Relaxed point defects in HfScVMo3C6 (P-6c2)

Each is one defect in a periodic cell, named by the atoms that it adds and removes. Nearby atoms may have rearranged, and its site needn't be the most stable one. Unless it was free, the lattice is the bulk crystal's, which may come from another functional.

Cu in place of one Sc atom (C48CuHf8Mo24Sc7V8), relaxed in r2SCAN:
96
Lattice="0 0 10.4097 10.6067 0 0 -5.3033 9.1856 0" pbc="T T T"
Hf 0.012 0.045 0.031
Hf 5.306 0.002 0.038
Sc 5.305 3.057 0.026
Hf -2.615 4.564 0.031
Hf 2.611 4.58 0.031
Sc -2.644 7.659 0.026
Sc 2.649 7.66 0.026
Cu 0.003 3.063 0.064
C 8.811 0.085 1.321
C 0.963 1.553 1.322
C 3.481 2.995 1.32
C 8.821 2.987 1.322
C 0.83 4.65 1.322
C 6.162 4.662 1.325
C -1.677 6.11 1.32
C 3.61 6.116 1.326
C 6.146 7.598 1.325
C 3.514 0.054 1.351
C 6.248 1.527 1.351
C 0.853 7.608 1.351
Mo -0.855 1.546 2.602
Mo 4.435 1.539 2.625
Mo 1.745 3.079 2.602
Mo 7.046 3.078 2.625
Mo -0.882 4.565 2.602
Mo 4.413 4.571 2.611
Mo -3.509 6.129 2.611
Mo 1.797 6.141 2.626
Mo -0.894 7.664 2.625
Mo 4.406 7.676 2.611
Mo -3.532 9.156 2.625
Mo 1.77 9.172 2.625
C 3.505 0.059 3.892
C 8.817 0.071 3.882
C 0.956 1.528 3.88
C 6.256 1.532 3.892
C 3.49 3.008 3.882
C 8.803 3.005 3.88
C 0.856 4.657 3.88
C 6.158 4.655 3.88
C -1.693 6.111 3.882
C 3.607 6.123 3.88
C 0.853 7.599 3.892
C 6.154 7.598 3.88
V 2.658 1.531 5.081
V 7.954 1.53 5.082
V 0.003 6.129 5.084
V 5.306 6.125 5.059
Hf 0.003 0.004 5.239
Hf 5.306 0.001 5.241
Sc 0.003 3.063 5.232
Sc 5.305 3.066 5.233
Hf -2.647 4.593 5.239
Hf 2.652 4.593 5.239
Sc -2.651 7.654 5.233
Sc 2.657 7.656 5.233
C 1.799 0.078 6.536
C 7.11 0.067 6.532
C 4.347 1.531 6.532
C 9.647 1.525 6.541
C 1.816 2.999 6.541
C 7.126 3 6.536
C -0.848 4.666 6.541
C 4.457 4.667 6.534
C 1.689 6.112 6.536
C 6.993 6.12 6.534
C -0.843 7.592 6.532
C 4.467 7.59 6.534
Mo 0.856 1.542 7.83
Mo 6.173 1.536 7.818
Mo -1.742 3.085 7.83
Mo 3.566 3.076 7.818
Mo 0.893 4.563 7.83
Mo 6.197 4.57 7.823
Mo -1.79 6.142 7.818
Mo 3.514 6.131 7.823
Mo -4.399 7.674 7.823
Mo 0.899 7.669 7.818
Mo -1.76 9.171 7.818
Mo 3.536 9.157 7.818
C 1.798 0.077 9.091
C 7.104 0.059 9.085
C 4.357 1.529 9.084
C 9.668 1.564 9.101
C 1.771 2.998 9.102
C 7.126 3.002 9.091
C -0.825 4.628 9.101
C 4.449 4.656 9.091
C 1.691 6.111 9.091
C 7.007 6.117 9.091
C -0.846 7.601 9.085
C 4.462 7.602 9.091
V 2.591 1.589 10.285
V 8.038 1.558 10.283
V -0.016 6.043 10.281
V 5.306 6.125 10.274

Cu in place of one Hf atom (C48CuHf7Mo24Sc8V8), relaxed in r2SCAN:
96
Lattice="0 0 10.4097 10.6067 0 0 -5.3033 9.1856 0" pbc="T T T"
Hf 5.309 0.025 0.014
Cu 10.602 0.002 0.017
Sc 0.009 3.022 0.009
Sc 5.304 3.064 0.009
Hf 2.676 4.579 0.015
Hf 7.938 4.587 0.015
Sc -2.682 7.672 0.011
Sc 2.694 7.683 0.011
V 5.311 6.293 0.051
C 3.49 0.074 1.316
C 8.831 0.087 1.318
C 0.964 1.5 1.313
C 8.805 2.984 1.314
C 0.853 4.661 1.315
C -1.693 6.12 1.321
C 3.62 6.136 1.33
C 0.845 7.596 1.315
C 6.126 7.616 1.328
C 6.242 1.528 1.354
C 3.51 3.024 1.359
C 6.166 4.648 1.361
Mo -0.851 1.539 2.581
Mo 4.433 1.547 2.624
Mo 1.76 3.092 2.62
Mo 7.055 3.069 2.616
Mo -0.882 4.565 2.597
Mo 4.43 4.583 2.637
Mo -3.508 6.12 2.632
Mo 1.794 6.139 2.592
Mo -0.906 7.672 2.597
Mo 4.398 7.681 2.598
Mo -3.543 9.16 2.579
Mo 1.75 9.166 2.618
C 3.493 0.063 3.877
C 8.811 0.066 3.871
C 0.959 1.526 3.869
C 6.257 1.525 3.888
C 3.499 3.013 3.893
C 8.81 2.995 3.875
C 0.855 4.658 3.87
C 6.16 4.667 3.91
C -1.699 6.121 3.873
C 3.62 6.135 3.896
C 0.846 7.597 3.869
C 6.144 7.593 3.885
V 2.663 1.543 5.111
V 7.951 1.531 5.098
V -0.002 6.125 5.052
Hf 0.008 0.001 5.219
Sc 0.001 3.056 5.222
Sc 5.311 3.063 5.216
Hf -2.646 4.59 5.22
Hf 2.647 4.604 5.219
Sc -2.657 7.664 5.215
Sc 2.658 7.655 5.215
Hf 0.001 9.181 5.227
V 5.307 6.115 5.332
C 1.803 0.07 6.546
C 7.12 0.067 6.527
C 4.349 1.519 6.519
C 9.647 1.527 6.541
C 1.802 2.989 6.527
C 7.122 3.002 6.522
C -0.843 4.667 6.523
C 4.445 4.653 6.539
C 1.686 6.121 6.526
C 7.001 6.131 6.548
C -0.836 7.587 6.522
C 4.461 7.596 6.558
Mo 0.855 1.54 7.835
Mo 6.181 1.545 7.799
Mo -1.757 3.09 7.808
Mo 3.553 3.062 7.792
Mo 0.887 4.567 7.809
Mo 6.185 4.573 7.812
Mo -1.789 6.138 7.805
Mo 3.508 6.119 7.82
Mo 0.91 7.67 7.81
Mo -1.747 9.163 7.807
Mo 3.547 9.153 7.83
Mo -4.397 7.678 7.85
C 1.773 0.077 9.102
C 7.126 0.071 9.091
C 4.365 1.527 9.065
C 9.66 1.495 9.096
C 1.808 2.984 9.092
C 7.11 3.013 9.068
C 4.444 4.64 9.071
C -0.853 4.653 9.081
C 1.707 6.121 9.085
C 6.983 6.131 9.108
C -0.845 7.602 9.081
C 4.49 7.606 9.112
V 0.009 6.125 10.261
V 2.514 1.441 10.372
V 8.105 1.46 10.362

Cu in place of one V atom (C48CuHf8Mo24Sc8V7), relaxed in r2SCAN:
96
Lattice="0 0 10.4097 10.6067 0 0 -5.3033 9.1856 0" pbc="T T T"
Hf 0.052 0.031 0.007
Hf 5.267 0.023 0.007
Cu 2.666 1.531 0.014
Sc 0.04 3.04 0.005
Sc 5.273 3.045 0.005
Hf 2.647 4.544 0.016
Hf 7.95 4.594 0.008
Sc -2.656 7.696 0.012
Sc 2.649 7.656 0.006
V 7.951 1.527 0.159
C 8.812 0.064 1.342
C 6.244 1.528 1.343
C 8.803 3.004 1.343
C 0.856 4.657 1.314
C 6.152 4.668 1.317
C -1.685 6.12 1.312
C 3.617 6.118 1.311
C 0.839 7.588 1.316
C 6.151 7.597 1.315
C 3.524 0.038 1.401
C 0.918 1.525 1.401
C 3.51 3.037 1.399
Mo -0.88 1.542 2.634
Mo 4.45 1.543 2.627
Mo 1.749 3.079 2.639
Mo 7.052 3.081 2.625
Mo -0.885 4.566 2.593
Mo 4.433 4.592 2.603
Mo -3.506 6.137 2.601
Mo 1.798 6.133 2.6
Mo -0.886 7.649 2.603
Mo 4.403 7.675 2.592
Mo -3.536 9.161 2.64
Mo 1.764 9.16 2.625
C 3.511 0.069 3.9
C 8.798 0.074 3.902
C 0.96 1.527 3.907
C 6.274 1.528 3.905
C 3.5 3.002 3.899
C 8.79 2.997 3.901
C 0.857 4.655 3.875
C 6.167 4.66 3.875
C -1.691 6.111 3.869
C 3.613 6.13 3.868
C 0.856 7.595 3.875
C 6.152 7.601 3.876
V 0.015 6.126 5.063
V 5.315 6.126 5.064
Hf 5.302 0.002 5.207
Sc -0.004 3.066 5.207
Sc 5.304 3.063 5.207
Hf -2.64 4.595 5.213
Hf 2.663 4.597 5.211
Sc -2.641 7.653 5.21
Sc 2.662 7.656 5.211
Hf 5.298 9.184 5.207
V 2.649 1.533 5.289
V 7.956 1.53 5.357
C 1.802 0.06 6.526
C 7.114 0.059 6.545
C 4.356 1.527 6.533
C 9.657 1.528 6.546
C 1.81 3.011 6.525
C 7.12 3.011 6.544
C -0.851 4.674 6.519
C 4.459 4.67 6.516
C 1.687 6.128 6.51
C 6.991 6.113 6.511
C -0.836 7.586 6.517
C 4.461 7.581 6.519
Mo 0.858 1.542 7.787
Mo 6.194 1.541 7.813
Mo -1.743 3.08 7.827
Mo 3.562 3.086 7.798
Mo 0.881 4.591 7.782
Mo 6.194 4.567 7.794
Mo -1.792 6.136 7.803
Mo 3.511 6.133 7.804
Mo -4.408 7.651 7.783
Mo 0.906 7.675 7.795
Mo -1.759 9.155 7.799
Mo 3.546 9.162 7.828
C 1.779 0.035 9.022
C 4.38 1.524 9.022
C 1.792 3.035 9.02
C 7.107 0.077 9.103
C 9.65 1.527 9.108
C 7.117 2.993 9.101
C 4.446 4.646 9.08
C -0.849 4.657 9.076
C 1.696 6.118 9.072
C 6.998 6.122 9.071
C -0.849 7.609 9.081
C 4.462 7.6 9.077
V -0.004 6.135 10.264
V 5.29 6.119 10.266

Cu in place of one Mo atom (C48CuHf8Mo23Sc8V8), relaxed in r2SCAN:
96
Lattice="0 0 10.4097 10.6067 0 0 -5.3033 9.1856 0" pbc="T T T"
Hf 7.953 4.595 0.001
V -0.002 6.138 0.01
Sc -2.667 7.664 0.03
Sc 2.653 7.651 0
Hf -5.288 9.172 0.028
V 2.654 1.525 0.192
C 3.542 0.087 1.343
C 8.815 0.057 1.333
C 6.28 1.524 1.305
C 0.953 1.562 1.348
C 3.504 3.015 1.332
C 8.802 2.998 1.312
C 6.154 4.636 1.319
C 0.841 4.671 1.308
C -1.71 6.125 1.334
C 3.586 6.105 1.318
C 6.066 7.474 1.271
C 0.839 7.596 1.317
Cu 1.945 0.281 2.602
Mo -0.883 1.547 2.602
Mo 4.517 1.564 2.602
Mo 7.063 3.066 2.602
Mo 1.735 3.152 2.602
Mo -0.887 4.567 2.602
Mo 4.411 4.563 2.602
Mo 1.773 6.133 2.602
Mo 7.066 6.105 2.602
Mo 4.379 7.624 2.602
Mo -0.894 7.664 2.602
Mo 1.762 9.162 2.602
C 3.542 0.087 3.862
C 8.815 0.057 3.871
C 6.28 1.524 3.899
C 0.953 1.562 3.857
C 3.504 3.015 3.872
C 8.802 2.998 3.893
C 6.154 4.636 3.886
C 0.841 4.671 3.897
C -1.71 6.125 3.871
C 3.586 6.105 3.887
C 6.066 7.474 3.934
C 0.839 7.596 3.888
V 2.654 1.525 5.013
Hf 5.319 0.008 5.232
V 7.97 1.543 5.231
Sc 0.001 3.076 5.226
Sc 5.305 3.062 5.22
Hf 2.651 4.593 5.226
Hf 7.953 4.595 5.203
V -0.002 6.138 5.195
Sc -2.667 7.664 5.175
Sc 2.653 7.651 5.205
Hf -5.288 9.172 5.177
V 5.31 6.138 5.318
C 1.801 0.066 6.513
C 7.103 0.054 6.537
C 4.345 1.515 6.527
C 9.661 1.515 6.524
C 1.798 2.994 6.528
C 7.114 2.997 6.529
C -0.858 4.654 6.535
C 1.688 6.118 6.529
C 7.002 6.122 6.531
C -0.858 7.595 6.522
C 4.459 7.597 6.531
C 4.434 4.623 6.554
Mo 0.861 1.53 7.807
Mo 6.166 1.533 7.807
Mo 3.536 3.048 7.807
Mo -1.753 3.071 7.807
Mo 0.881 4.568 7.807
Mo 6.187 4.555 7.807
Mo -1.8 6.13 7.807
Mo 3.505 6.122 7.807
Mo -4.399 7.673 7.807
Mo 0.899 7.66 7.807
Mo -1.771 9.156 7.807
Mo 3.547 9.152 7.807
C 1.801 0.066 9.102
C 7.103 0.054 9.077
C 4.345 1.515 9.088
C 9.661 1.515 9.091
C 1.798 2.994 9.086
C 7.114 2.997 9.085
C 4.434 4.623 9.061
C -0.858 4.654 9.08
C 1.688 6.118 9.086
C 7.002 6.122 9.083
C -0.858 7.595 9.092
C 4.459 7.597 9.083
V 5.31 6.138 10.296
Hf 5.319 0.008 10.382
V 7.97 1.543 10.383
Sc 0.001 3.076 10.388
Sc 5.305 3.062 10.394
Hf 2.651 4.593 10.388

Cu in place of one C atom (C47CuHf8Mo24Sc8V8), relaxed in r2SCAN:
96
Lattice="0 0 10.4097 10.6067 0 0 -5.3033 9.1856 0" pbc="T T T"
Hf 0.029 0.004 0.021
Sc -0.003 3.065 0.005
Sc 5.305 3.051 0.013
Hf 2.658 4.607 0.007
V 7.987 1.533 0.076
V -0.012 6.142 0.16
C 8.811 0.061 1.336
Cu 3.4 0.204 1.345
C 0.95 1.506 1.335
C 6.294 1.534 1.317
C 3.523 2.999 1.321
C 8.807 3.001 1.333
C 0.862 4.648 1.344
C 6.161 4.663 1.328
C -1.693 6.11 1.344
C 3.615 6.115 1.321
C 0.856 7.592 1.344
C 6.127 7.561 1.31
Mo -0.875 1.553 2.619
Mo 1.761 3.068 2.586
Mo 7.089 3.091 2.618
Mo -0.886 4.549 2.62
Mo 4.418 4.592 2.608
Mo -3.51 6.137 2.606
Mo 1.811 6.124 2.623
Mo 4.379 7.645 2.607
Mo 1.76 9.167 2.609
Mo 4.601 1.662 2.672
Mo -0.841 7.565 2.676
Mo -3.733 9.084 2.699
C 3.51 0.049 3.744
C 8.796 0.061 3.882
C 0.925 1.545 3.894
C 6.31 1.55 3.932
C 3.505 3.034 3.884
C 8.806 3.006 3.903
C 0.861 4.643 3.886
C 6.169 4.664 3.876
C -1.675 6.094 3.924
C 3.602 6.119 3.893
C 0.861 7.566 3.925
C 6.104 7.559 3.928
V 2.659 1.513 4.984
V 5.311 6.144 5.128
Hf 5.296 0.009 5.204
Hf 10.586 0.009 5.242
V 7.926 1.538 5.179
Sc 0.004 3.07 5.228
Sc 5.305 3.082 5.231
Hf -2.648 4.598 5.227
Hf 2.647 4.591 5.228
Sc -2.655 7.663 5.205
Sc 2.652 7.657 5.223
V -0.008 6.148 5.296
C 1.805 0.076 6.509
C 7.1 0.069 6.527
C 4.339 1.529 6.508
C 9.651 1.532 6.544
C 1.814 2.999 6.521
C 7.116 3.006 6.536
C 4.453 4.664 6.532
C 1.707 6.121 6.548
C 6.998 6.125 6.524
C -0.845 7.599 6.529
C 4.457 7.594 6.535
C -0.855 4.652 6.552
Mo 0.859 1.542 7.79
Mo 6.174 1.543 7.803
Mo -1.746 3.074 7.817
Mo 3.561 3.084 7.789
Mo 0.88 4.591 7.827
Mo 6.193 4.565 7.81
Mo -1.789 6.128 7.817
Mo 3.518 6.131 7.809
Mo -4.401 7.665 7.806
Mo 0.911 7.669 7.808
Mo -1.76 9.164 7.789
Mo 3.549 9.164 7.824
C 1.785 3.051 9.037
C 1.798 0.06 9.055
C 7.123 0.066 9.08
C 4.367 1.531 9.056
C 9.652 1.522 9.098
C 7.116 3.002 9.09
C -0.848 4.66 9.103
C 4.458 4.654 9.082
C 1.699 6.121 9.098
C 7.001 6.105 9.074
C -0.831 7.583 9.09
C 4.463 7.599 9.085
V 2.608 1.634 10.074
Sc -2.679 7.57 10.333
Hf 0.103 9.17 10.32
Hf 7.956 4.572 10.406
V 5.295 6.12 10.359
Sc 2.674 7.642 10.408
